Relaxed surfaces of CaLaBiO2F4 (I4mm)

Miller indices refer to the conventional cell with roughly a = 4.0 Å, c = 17.0 Å. A slab's termination, or an adsorbate's site, needn't be the most stable one. Unless it was free, the lattice is the bulk crystal's, which may come from another functional.

A (103) slab (4 Bi, 4 Ca, 16 F, 4 La and 8 O atoms), relaxed in r2SCAN with the first 18 atoms held:
36
Lattice="3.9862 0 0 -1.9931 10.4203 0 0 0 27.1615" pbc="T T F"
F 0 0.034 11.085
O 1.993 3.567 11.126
F 0 7.117 11.18
Bi 0 4.525 11.797
Ca 1.993 8.096 11.865
La 1.993 1.314 11.982
F 0 9.311 12.717
O 0 2.423 12.758
F 1.993 5.974 12.812
F 1.993 8.167 14.349
O 1.993 1.279 14.391
F 0 4.83 14.445
Bi 0 2.237 15.062
Ca 1.993 5.808 15.13
La 0 9.447 15.246
O 0 0.136 16.023
F 0 7.024 15.982
F 1.993 3.686 16.077
F 0 2.317 7.927
O 1.993 5.871 7.888
F 0 9.54 7.899
Bi 0 6.744 8.616
La 1.993 3.614 8.727
Ca 1.993 10.369 8.716
F 1.993 1.212 9.474
O 0 4.765 9.485
F 1.993 8.229 9.569
F 0 2.598 17.523
F 1.993 5.883 17.504
O 0 9.396 17.598
Ca 1.993 3.533 18.331
Bi 1.993 10.295 18.333
La 0 7.13 18.508
F 1.993 1.447 19.13
O 1.993 8.2 19.135
F 0 4.77 19.181

A (100) slab (6 Bi, 6 Ca, 24 F, 6 La and 12 O atoms), relaxed in r2SCAN:
54
Lattice="3.9862 0 0 0 17.0681 0 0 0 25.6056" pbc="T T F"
O 1.993 4.438 7.796
Bi 0 5.591 7.943
F 1.993 7.182 7.949
F 1.993 9.997 7.881
La 0 11.498 7.928
O 1.993 12.728 7.872
F 1.993 15.802 7.856
F 1.993 1.285 7.957
Ca 0 17.049 8.147
La 1.993 3.065 9.659
F 0 7.245 9.702
Ca 1.993 8.493 9.737
Bi 1.993 14 9.677
O 0 4.464 9.761
F 0 9.974 9.821
O 0 12.852 9.795
F 0 1.495 9.88
F 0 15.812 9.947
F 1.993 7.315 11.729
F 1.993 1.465 11.797
O 1.993 4.374 11.772
F 1.993 9.995 11.793
O 1.993 12.9 11.806
Bi 0 5.553 11.874
La 0 11.55 11.87
F 1.993 15.862 11.923
Ca 0 17.06 11.901
La 1.993 3.016 13.736
F 0 7.328 13.683
Ca 1.993 8.526 13.705
Bi 1.993 14.087 13.732
F 0 1.461 13.812
O 0 4.366 13.8
F 0 9.999 13.808
O 0 12.908 13.833
F 0 15.849 13.877
F 1.993 7.278 15.659
F 1.993 10.029 15.726
F 1.993 1.439 15.785
O 1.993 4.318 15.81
O 1.993 12.998 15.844
Bi 0 5.466 15.929
La 0 11.599 15.946
F 1.993 15.779 15.904
Ca 0 17.027 15.869
Ca 1.993 8.515 17.459
F 0 9.819 17.648
F 0 1.463 17.724
La 1.993 2.964 17.678
O 0 4.194 17.734
F 0 7.268 17.75
Bi 1.993 14.126 17.662
F 0 15.716 17.657
O 0 12.972 17.809

A (102) slab (6 Bi, 6 Ca, 24 F, 6 La and 12 O atoms), relaxed in r2SCAN with the first 24 atoms held:
54
Lattice="3.9862 0 0 0 18.8383 0 0 0 27.0465" pbc="T T F"
O 1.993 2.259 11.432
Ca 1.993 6.847 11.375
O 1.993 11.678 11.432
Bi 0 3.319 11.927
F 0 8.192 12.003
F 0 17.611 12.003
La 1.993 0.189 12.665
F 1.993 4.921 12.675
F 1.993 14.341 12.675
O 0 1.415 13.237
O 0 10.834 13.237
Ca 0 15.423 13.181
Bi 1.993 11.894 13.733
F 1.993 7.348 13.809
F 1.993 16.768 13.809
F 0 4.078 14.481
La 0 8.765 14.47
F 0 13.497 14.481
O 1.993 0.572 15.043
Ca 1.993 5.16 14.987
O 1.993 9.991 15.043
Bi 0 1.632 15.538
F 0 6.505 15.615
F 0 15.924 15.615
O 1.993 3.84 7.833
Bi 0 4.894 8.441
F 0 0.437 8.502
La 1.993 1.852 9.038
F 1.993 16.144 9.017
F 1.993 6.281 9.171
O 0 3.132 9.639
O 0 12.524 9.658
Ca 0 17.085 9.683
Bi 1.993 13.487 10.235
F 1.993 18.464 10.237
F 1.993 9.08 10.324
F 0 5.701 10.759
La 0 10.436 10.866
F 0 15.146 10.907
F 1.993 12.688 16.104
F 1.993 3.271 16.25
La 1.993 17.36 16.324
Ca 0 13.791 16.743
O 0 18.523 16.698
O 0 9.209 16.789
F 1.993 5.72 17.317
Bi 1.993 10.234 17.34
F 1.993 15.114 17.393
F 0 11.879 17.906
La 0 7.19 18.086
F 0 2.635 18.229
Ca 1.993 3.733 18.416
O 1.993 8.315 18.528
F 0 5.059 19.231

A (101) slab (3 Bi, 3 Ca, 12 F, 3 La and 6 O atoms), relaxed in r2SCAN with the first 9 atoms held:
27
Lattice="3.9862 0 0 -1.9931 8.7637 0 0 0 26.622" pbc="T T F"
O 1.993 3.334 11.702
Bi 0 4.473 11.968
F 1.993 6.196 12.37
F 0 0.041 12.979
La 1.993 1.563 13.335
O 0 2.881 13.643
F 0 5.743 14.311
Ca 1.993 6.906 14.583
F 0 8.351 14.92
O 1.993 4.181 7.855
Bi 0 5.333 8.228
F 1.993 6.865 8.632
F 0 1.059 9.221
La 1.993 2.478 9.43
O 0 3.861 9.767
F 0 6.561 10.315
Ca 1.993 7.831 10.675
F 1.993 0.432 11.03
O 1.993 2.407 15.567
Bi 0 3.469 15.929
F 1.993 5.251 16.221
F 1.993 7.834 16.771
La 1.993 0.641 17.206
O 0 1.816 17.42
Ca 1.993 6.105 18.241
F 0 4.97 18.313
F 0 7.551 18.768
